Relaxed crystal structures

Co2FeAl (F-43m), relaxed in r2SCAN:
{"group": "F-43m", "cell": {"a": 5.702}, "sites": [["Al", "4a", 0, 0, 0], ["Co", "4b", 0.5, 0.5, 0.5], ["Co", "4c", 0.25, 0.25, 0.25], ["Fe", "4d", 0.75, 0.75, 0.75]]}

FeCo3Ge (P213), relaxed in r2SCAN:
{"group": "P2_13", "cell": {"a": 6.179}, "sites": [["Co", "12b", 0.129, 0.186, 0.4428], ["Fe", "4a", 0.7012, 0.7012, 0.7012], ["Ge", "4a", 0.0455, 0.0455, 0.0455]]}

Co2Ge (Pnma), relaxed in PBEsol:
{"group": "Pnma", "cell": {"a": 4.949, "b": 3.769, "c": 7.13}, "sites": [["Co", "4c", 0.0393, 0.25, 0.2214], ["Co", "4c", 0.1736, 0.25, 0.5644], ["Ge", "4c", 0.2011, 0.25, 0.8945]]}
